Relaxed surfaces of YCsSb2Ac2Te2 (R-3m)

Miller indices refer to the conventional cell with roughly a = 4.7 Å, c = 49.7 Å. A slab's termination, or an adsorbate's site, needn't be the most stable one. Unless it was free, the lattice is the bulk crystal's, which may come from another functional.

A (0001) slab (4 Ac, 2 Cs, 4 Sb, 4 Te and 2 Y atoms), relaxed in r2SCAN+rVV10:
16
Lattice="4.6934 0 0 0 8.1291 0 0 0 32.8716" pbc="T T F"
Cs 0 8.125 8.545
Te 0 5.393 10.847
Te 2.347 1.381 10.856
Ac 2.347 6.755 12.747
Ac 0 2.727 12.769
Sb 0 0.001 14.761
Sb 2.347 4.063 14.771
Y 2.347 1.355 16.436
Y 0 5.419 16.436
Sb 0 2.709 18.11
Sb 2.347 6.776 18.101
Ac 2.347 4.084 20.125
Ac 0 8.111 20.103
Te 2.347 1.329 22.016
Te 0 5.446 22.025
Cs 0 2.714 24.326

A (0001) slab (2 Ac, 1 Cs, 2 Sb, 2 Te and 1 Y atoms), relaxed in r2SCAN+rVV10 with the first 3 atoms held:
8
Lattice="4.6934 0 0 -2.3467 4.0646 0 0 0 30.2033" pbc="T T F"
Ac 0 2.71 12.76
Sb 0 0 14.767
Y 2.347 1.355 16.436
Cs 0 0 8.329
Te 2.347 1.355 10.734
Sb 0 2.71 17.977
Ac 0 0 20.177
Te 2.347 1.355 21.887

A (01-18) slab (8 Ac, 4 Cs, 8 Sb, 8 Te and 4 Y atoms), relaxed in r2SCAN+rVV10 with the first 16 atoms held:
32
Lattice="4.6934 0 0 0 19.7346 0 0 0 27.2365" pbc="T T F"
Te 2.347 2.429 11.587
Ac 0 0.096 11.675
Sb 2.347 17.408 11.704
Cs 0 5.402 11.92
Y 0 15.27 11.92
Sb 2.347 13.131 12.136
Ac 0 10.709 12.165
Te 2.347 8.376 12.253
Te 0 0.196 14.983
Sb 0 15.176 15.101
Ac 2.347 17.598 15.071
Cs 2.347 3.17 15.317
Y 2.347 13.037 15.317
Sb 0 10.899 15.532
Te 0 6.144 15.65
Ac 2.347 8.477 15.562
Te 0 4.573 8.067
Ac 2.347 2.333 8.338
Cs 2.347 7.646 8.288
Sb 0 19.56 8.318
Sb 0 15.37 8.717
Y 2.347 17.494 8.709
Te 0 10.709 8.795
Ac 2.347 13.046 8.869
Ac 0 15.261 18.367
Te 2.347 17.598 18.441
Y 0 10.813 18.527
Sb 2.347 12.937 18.519
Cs 0 0.926 18.949
Ac 0 6.24 18.898
Sb 2.347 8.747 18.918
Te 2.347 4 19.17

A (0 1 -1 11) slab (16 Ac, 8 Cs, 16 Sb, 16 Te and 8 Y atoms), relaxed in r2SCAN+rVV10 with the first 26 atoms held:
64
Lattice="9.3867 0 0 2.3467 22.228 0 0 0 28.4425" pbc="T T F"
Ac 2.347 20.835 12.259
Ac 7.04 20.835 12.259
Sb 2.347 1.005 12.6
Sb 7.04 1.005 12.6
Y 4.693 3.151 12.713
Y 9.387 3.151 12.713
Sb 2.347 5.298 12.827
Sb 7.04 5.298 12.827
Ac 4.693 7.696 13.168
Ac 9.387 7.696 13.168
Te 2.347 10.015 13.437
Te 7.04 10.015 13.437
Cs 4.693 12.903 14.221
Cs 9.387 12.903 14.221
Te 2.347 15.791 15.005
Te 7.04 15.791 15.005
Ac 4.693 18.11 15.275
Ac 9.387 18.11 15.275
Sb 2.347 20.508 15.616
Sb 7.04 20.508 15.616
Y 2.347 0.426 15.729
Y 7.04 0.426 15.729
Sb 4.693 2.573 15.843
Sb 9.387 2.573 15.843
Ac 2.347 4.971 16.183
Ac 7.04 4.971 16.183
Cs 9.387 18.787 8.136
Te 2.351 21.427 8.954
Te 7.036 21.426 8.956
Ac 2.347 1.45 9.363
Ac 7.04 1.466 9.372
Sb 4.689 3.784 9.561
Sb 9.391 3.785 9.57
Sb 4.694 7.97 9.819
Sb 9.386 7.967 9.8
Y 2.348 5.86 9.883
Y 7.039 5.86 9.883
Ac 2.341 10.415 10.215
Ac 7.046 10.416 10.216
Te 4.693 12.67 10.254
Te 9.387 12.703 10.252
Cs 2.4 15.572 11.128
Cs 6.987 15.571 11.129
Te 9.386 18.499 11.931
Te 4.693 18.536 11.988
Te 4.694 7.307 16.512
Te 9.387 7.27 16.455
Cs 2.293 10.234 17.314
Cs 7.093 10.235 17.314
Te 4.693 13.103 18.191
Te 9.387 13.136 18.188
Ac 2.353 15.391 18.227
Ac 7.034 15.39 18.227
Sb 4.694 17.839 18.642
Sb 9.386 17.836 18.624
Y 2.345 19.945 18.559
Y 7.041 19.946 18.56
Sb 4.689 22.021 18.872
Sb 9.391 22.021 18.882
Ac 4.694 2.111 19.071
Ac 9.386 2.127 19.08
Te 2.342 4.379 19.489
Te 7.044 4.38 19.487
Cs 4.693 7.019 20.306
